Relaxed structures: MgAs2O6

One point defect at a time was put into MgAs2O6: O vacancy; As vacancy; As interstitial. The perfect cell has 27 atoms. Its lattice was held, and the atoms relaxed.

A neutral O vacancy in MgAs2O6 (P-31m), 27-atom cell, relaxed in r2SCAN (VASP):
26
Lattice="-2.3872 -4.1348 4.5316 4.7744 0 4.5316 -2.3872 4.1348 4.5316" pbc="T T T"
O -1.517 -2.641 3.28
O 0.849 -1.461 3.28
O 0.849 1.461 3.28
O -1.517 2.641 3.28
O 3.087 0 3.409
Mg -0.029 0 4.543
Mg 4.705 0 4.482
O -0.873 -1.533 5.78
O -3.015 0 5.794
O 1.707 0 5.784
O -0.873 1.533 5.78
As 0.008 -2.854 6.793
As -2.373 -1.39 6.807
As 2.372 -1.385 6.786
As -2.373 1.39 6.807
As 2.372 1.385 6.786
As 0.008 2.854 6.793
O 0.849 -1.536 7.777
O -1.733 0 7.846
O 3.007 0 7.811
O 0.849 1.536 7.777
Mg 0.051 0 9.036
O 1.534 -2.651 10.326
O -0.831 -1.463 10.297
O -0.831 1.463 10.297
O 1.534 2.651 10.326

A neutral O vacancy in MgAs2O6 (P-31m), 27-atom cell, relaxed in PBEsol (VASP):
26
Lattice="-2.4005 -4.1579 4.5511 4.8011 0 4.5511 -2.4005 4.1579 4.5511" pbc="T T T"
O -1.525 -2.655 3.302
O 0.852 -1.468 3.301
O 0.852 1.468 3.301
O -1.525 2.655 3.302
O 3.102 0 3.433
Mg 4.732 0 4.497
Mg -0.032 0 4.562
O -0.878 -1.54 5.797
O -3.03 0 5.812
O 1.716 0 5.801
O -0.878 1.54 5.797
As 0.009 -2.868 6.823
As -2.386 -1.397 6.837
As 2.386 -1.392 6.813
As -2.386 1.397 6.837
As 2.386 1.392 6.813
As 0.009 2.868 6.823
O 0.854 -1.546 7.817
O 0.854 1.546 7.817
O -1.745 0 7.891
O 3.022 0 7.852
Mg 0.055 0 9.074
O -0.836 -1.472 10.332
O -0.836 1.472 10.332
O 1.544 -2.666 10.362
O 1.544 2.666 10.362

A neutral As vacancy in MgAs2O6 (P-31m), 27-atom cell, spin-polarized, relaxed in r2SCAN (VASP):
{"group": "R32", "cell": {"a": 8.27, "c": 13.595}, "sites": [["As", "6c", 0, 0, 0.1661], ["As", "9e", 0, 0.325, 0.5], ["Mg", "9d", 0, 0.6614, 0], ["O", "18f", 0.0888, 0.2138, 0.9083], ["O", "18f", 0.0915, 0.221, 0.5818], ["O", "18f", 0.0955, 0.2137, 0.2397]]}

A neutral As vacancy in MgAs2O6 (P-31m), 27-atom cell, spin-polarized, relaxed in PBEsol (VASP):
{"group": "R32", "cell": {"a": 8.316, "c": 13.653}, "sites": [["As", "6c", 0, 0, 0.1708], ["As", "9e", 0, 0.3212, 0.5], ["Mg", "9d", 0, 0.6689, 0], ["O", "18f", 0.0888, 0.2117, 0.9055], ["O", "18f", 0.0906, 0.2139, 0.246], ["O", "18f", 0.1073, 0.5511, 0.2397]]}

A neutral As interstitial in MgAs2O6 (P-31m), 27-atom cell, relaxed in r2SCAN (VASP):
{"group": "R3", "cell": {"a": 8.27, "c": 13.595}, "sites": [["As", "3a", 0, 0, 0.1725], ["As", "3a", 0, 0, 0.4974], ["As", "3a", 0, 0, 0.6946], ["As", "3a", 0, 0, 0.9614], ["As", "9b", 0.001, 0.3213, 0.8344], ["Mg", "9b", 0.0289, 0.6689, 0.0004], ["O", "9b", 0.0806, 0.531, 0.2439], ["O", "9b", 0.0838, 0.211, 0.243], ["O", "9b", 0.1063, 0.5573, 0.5713], ["O", "9b", 0.2013, 0.4476, 0.0934], ["O", "9b", 0.212, 0.4411, 0.4194], ["O", "9b", 0.217, 0.4482, 0.7633]]}

A neutral As interstitial in MgAs2O6 (P-31m), 27-atom cell, relaxed in PBEsol (VASP):
{"group": "R3", "cell": {"a": 8.316, "c": 13.653}, "sites": [["As", "3a", 0, 0, 0.1721], ["As", "3a", 0, 0, 0.4969], ["As", "3a", 0, 0, 0.6945], ["As", "3a", 0, 0, 0.9631], ["As", "9b", 0.0005, 0.3212, 0.8343], ["Mg", "9b", 0.0298, 0.6684, 0.0003], ["O", "9b", 0.0836, 0.2108, 0.2429], ["O", "9b", 0.0857, 0.533, 0.2452], ["O", "9b", 0.105, 0.5571, 0.5718], ["O", "9b", 0.2006, 0.447, 0.0924], ["O", "9b", 0.2137, 0.4398, 0.4205], ["O", "9b", 0.2173, 0.4488, 0.7615]]}
